Relaxed structures: P42/mnm IrO2(100) on I-42d CuGaS2(110)

6 cells of IrO2(100) on 2 of CuGaS2(110), with [01-2] along [1-10]; the film is strained by −3.0% and −4.4% in the plane and +4.9% along its normal. The learned potential PET-MAD placed the film on the substrate, for up to three pairs of terminations. DFT then relaxed up to 6 Å on each side of the interface, with the rest of the substrate held and the rest of the film rigid, and the same atoms of each slab alone.

The interface (24 Cu, 24 Ga, 36 Ir, 72 O and 48 S atoms), relaxed in r2SCAN+rVV10:
204
Lattice="4.3727 6.0972 0 -8.5019 6.0972 0 0 0 50.4" pbc="T T F"
S -3.189 2.337 7.269
S -5.254 8.434 7.269
S -7.486 5.406 7.594
S -1.048 5.406 7.594
Cu -1.369 3.237 8.123
Ga -5.573 6.471 8.114
Ga 0.864 6.471 8.114
Cu -3.434 9.334 8.123
Cu -6.149 8.968 9.291
Cu 0.289 8.968 9.291
S 0.088 2.283 9.501
S -4.242 5.25 9.469
S 2.195 5.25 9.469
Ga -2.126 6.092 9.466
Ga 4.312 6.092 9.466
S -1.976 8.38 9.501
S -3.174 2.287 11.335
Ga -1.013 3.061 11.345
Cu -5.294 6.093 11.331
Cu 1.143 6.093 11.331
S -5.239 8.384 11.335
Ga -3.078 9.158 11.345
S -7.455 5.346 11.352
S -1.018 5.346 11.352
Cu 0 0 13.221
S 0.029 2.285 13.223
Ga -4.251 3.049 13.221
Ga 2.186 3.049 13.221
S -4.22 5.337 13.22
S 2.218 5.337 13.22
Cu -2.065 6.097 13.221
S -2.035 8.382 13.223
S -3.187 2.288 15.099
Cu -1.032 3.049 15.097
S -1.003 5.334 15.095
Ga -5.283 6.097 15.097
Ga 1.154 6.097 15.097
S -5.252 8.385 15.099
Cu -3.097 9.146 15.097
S -3.067 11.431 15.095
Ga 0 0 16.973
S 0.031 2.288 16.971
Cu -4.251 3.049 16.973
Cu 2.186 3.049 16.973
S -4.221 5.334 16.975
S 2.216 5.334 16.975
Ga -2.065 6.097 16.973
S -2.033 8.385 16.971
Ga -1.032 3.049 18.849
Cu -5.283 6.097 18.849
Cu 1.154 6.097 18.849
S -5.254 8.382 18.847
S 1.183 8.382 18.847
Ga -3.097 9.146 18.849
S -7.438 5.337 18.85
S -1.001 5.337 18.85
Cu 0 0 20.724
S 0.029 2.285 20.726
Ga -4.251 3.049 20.724
Ga 2.186 3.049 20.724
S -4.22 5.337 20.723
S 2.218 5.337 20.723
Cu -2.065 6.097 20.724
S -2.035 8.382 20.726
S -3.187 2.288 22.602
Cu -1.032 3.049 22.6
S -1.003 5.334 22.599
Ga -5.283 6.097 22.6
Ga 1.154 6.097 22.6
S -5.252 8.385 22.602
Cu -3.097 9.146 22.6
S -3.067 11.431 22.599
Cu 2.127 3.148 24.381
S -4.17 5.252 24.42
Ga -2.067 6.195 24.435
S 0.035 2.253 24.47
S 2.197 5.393 24.52
Cu 0.076 9.039 24.487
Ga -4.124 12.151 24.487
S -2.128 8.456 24.564
S -5.331 8.274 26.129
Ga -1.163 3.15 26.195
S -0.875 5.37 26.191
Cu -5.313 6.017 26.186
S 1.141 8.402 26.398
S -3.057 11.388 26.401
Ga -3.209 8.998 26.636
Cu 1.357 6.068 26.656
Cu -0.185 0.278 27.893
Cu -2.133 5.728 28.003
S -1.647 7.926 28.007
Ga -6.547 8.712 27.996
Ga -4.397 3.599 28.086
S 2.56 4.729 28.084
S -0.273 2.737 28.238
S -4.345 5.931 28.226
O -2.273 4.535 29.547
O -6.515 7.617 29.474
O 0.457 5.645 29.633
O -3.8 8.682 29.564
O 3.376 6.709 29.659
O -0.948 9.872 29.772
Ir -4.77 7.123 30.229
Ir -0.545 4.122 30.291
Ir 2.249 5.249 30.314
Ir -2.002 8.306 30.268
Ir -3.45 3.168 30.391
Ir -7.735 6.257 30.389
O -1.69 2.713 31.117
O 1.198 3.756 31.114
O -5.966 5.816 31.13
O -3.037 6.781 31.065
O -0.223 7.863 31.136
O -4.482 10.929 31.141
O -5.193 8.329 31.846
O -0.944 5.251 31.895
O 0.437 1.209 31.968
O -3.833 4.25 31.976
O 1.903 6.299 31.964
O -2.344 9.329 31.953
Ir -2.715 5.714 32.649
Ir -1.349 1.641 32.695
Ir 1.554 2.656 32.659
Ir -5.609 4.704 32.671
Ir 0.145 6.725 32.672
Ir -4.101 9.773 32.661
O -0.198 3.028 33.515
O 2.665 4.044 33.516
O -4.462 6.095 33.495
O -1.592 7.095 33.513
O 1.274 8.115 33.52
O -2.98 11.161 33.525
O -2.343 4.562 34.192
O 0.53 5.574 34.2
O 3.403 6.596 34.224
O -6.586 7.602 34.196
O -3.721 8.619 34.19
O -0.849 9.65 34.21
Ir -3.475 3.181 35.035
Ir -0.6 4.194 35.033
Ir 2.273 5.208 35.038
Ir -7.725 6.225 35.039
Ir -4.849 7.243 35.034
Ir -1.978 8.26 35.034
O -1.738 2.828 35.891
O 1.137 3.844 35.891
O -5.989 5.876 35.891
O -3.114 6.892 35.891
O -0.24 7.909 35.891
O -4.491 10.957 35.891
O 0.387 1.303 36.539
O -3.864 4.352 36.539
O -0.989 5.368 36.539
O 1.885 6.384 36.539
O -5.24 8.417 36.539
O -2.365 9.433 36.539
Ir -1.352 1.649 37.389
Ir 1.522 2.666 37.389
Ir -5.603 4.698 37.389
Ir -2.729 5.714 37.389
Ir 0.146 6.73 37.389
Ir -4.105 9.779 37.389
O -0.217 3.025 38.232
O 2.658 4.041 38.232
O -4.468 6.074 38.232
O -1.593 7.09 38.232
O 1.281 8.106 38.232
O -2.97 11.155 38.232
O -2.344 4.552 38.902
O 0.531 5.568 38.902
O 3.406 6.584 38.902
O -6.594 7.6 38.902
O -3.72 8.617 38.902
O -0.845 9.633 38.902
Ir -3.478 3.171 39.752
Ir -0.603 4.187 39.752
Ir 2.271 5.204 39.752
Ir -7.729 6.22 39.752
Ir -4.854 7.236 39.752
Ir -1.979 8.252 39.752
O -1.717 2.751 40.539
O 1.158 3.768 40.539
O -5.968 5.8 40.539
O -3.093 6.816 40.539
O -0.219 7.832 40.539
O -4.47 10.881 40.539
O 0.386 1.291 41.26
O -3.865 4.34 41.26
O -0.991 5.356 41.26
O 1.884 6.372 41.26
O -5.242 8.405 41.26
O -2.367 9.421 41.26
Ir -1.371 1.69 42.117
Ir 1.504 2.706 42.117
Ir -5.622 4.739 42.117
Ir -2.747 5.755 42.117
Ir 0.127 6.771 42.117
Ir -4.124 9.82 42.117
O -0.115 2.719 43.149
O -4.366 5.768 43.149
O -1.491 6.784 43.149
O 1.383 7.8 43.149
O -5.742 9.833 43.149
O -2.868 10.849 43.149

The strained slab of P42/mnm IrO2(100) alone (36 Ir and 72 O atoms), relaxed in r2SCAN+rVV10:
108
Lattice="4.3727 6.0972 0 -8.5019 6.0972 0 0 0 26.88" pbc="T T F"
O -2.279 4.36 6.598
O 0.596 5.376 6.598
O 3.47 6.392 6.598
O -6.53 7.408 6.598
O -3.655 8.425 6.598
O -0.78 9.441 6.598
Ir -3.488 3.197 7.527
Ir -0.614 4.213 7.527
Ir 2.261 5.229 7.527
Ir -7.739 6.245 7.527
Ir -4.865 7.262 7.527
Ir -1.99 8.278 7.527
O -1.716 2.755 8.34
O 1.158 3.771 8.34
O -5.967 5.804 8.34
O -3.093 6.82 8.34
O -0.218 7.836 8.34
O -4.469 10.885 8.34
O 0.432 1.178 9.162
O -3.818 4.226 9.162
O -0.944 5.243 9.162
O 1.931 6.259 9.162
O -5.195 8.291 9.162
O -2.321 9.307 9.162
Ir -1.348 1.648 9.888
Ir 1.526 2.664 9.887
Ir -5.599 4.697 9.887
Ir -2.725 5.713 9.888
Ir 0.15 6.729 9.887
Ir -4.101 9.778 9.888
O -0.215 3.033 10.74
O 2.659 4.049 10.74
O -4.467 6.081 10.74
O -1.592 7.098 10.74
O 1.283 8.114 10.74
O -2.968 11.162 10.74
O -2.337 4.552 11.426
O 0.538 5.568 11.425
O 3.412 6.584 11.426
O -6.588 7.6 11.425
O -3.713 8.617 11.426
O -0.838 9.633 11.425
Ir -3.47 3.172 12.264
Ir -0.596 4.188 12.264
Ir 2.279 5.204 12.264
Ir -7.721 6.221 12.264
Ir -4.847 7.237 12.264
Ir -1.972 8.253 12.264
O -1.734 2.821 13.118
O 1.141 3.837 13.118
O -5.985 5.87 13.118
O -3.11 6.886 13.118
O -0.236 7.902 13.118
O -4.487 10.951 13.118
O 0.391 1.297 13.766
O -3.86 4.346 13.766
O -0.985 5.362 13.766
O 1.89 6.378 13.766
O -5.236 8.41 13.766
O -2.361 9.427 13.766
Ir -1.348 1.643 14.616
Ir 1.526 2.659 14.616
Ir -5.599 4.691 14.616
Ir -2.724 5.708 14.616
Ir 0.15 6.724 14.616
Ir -4.101 9.773 14.616
O -0.213 3.019 15.459
O 2.662 4.035 15.459
O -4.464 6.067 15.459
O -1.589 7.084 15.459
O 1.285 8.1 15.459
O -2.966 11.149 15.459
O -2.339 4.545 16.129
O 0.535 5.562 16.129
O 3.41 6.578 16.129
O -6.59 7.594 16.129
O -3.716 8.61 16.129
O -0.841 9.626 16.129
Ir -3.474 3.165 16.979
Ir -0.599 4.181 16.979
Ir 2.276 5.197 16.979
Ir -7.725 6.213 16.979
Ir -4.85 7.229 16.979
Ir -1.975 8.246 16.979
O -1.713 2.745 17.766
O 1.162 3.761 17.766
O -5.964 5.794 17.766
O -3.089 6.81 17.766
O -0.215 7.826 17.766
O -4.466 10.875 17.766
O 0.39 1.285 18.486
O -3.861 4.333 18.486
O -0.987 5.35 18.486
O 1.888 6.366 18.486
O -5.238 8.398 18.486
O -2.363 9.415 18.486
Ir -1.367 1.684 19.344
Ir 1.508 2.7 19.344
Ir -5.618 4.732 19.344
Ir -2.743 5.749 19.344
Ir 0.131 6.765 19.344
Ir -4.12 9.813 19.344
O -0.111 2.713 20.376
O -4.362 5.762 20.376
O -1.487 6.778 20.376
O 1.387 7.794 20.376
O -5.738 9.826 20.376
O -2.864 10.843 20.376
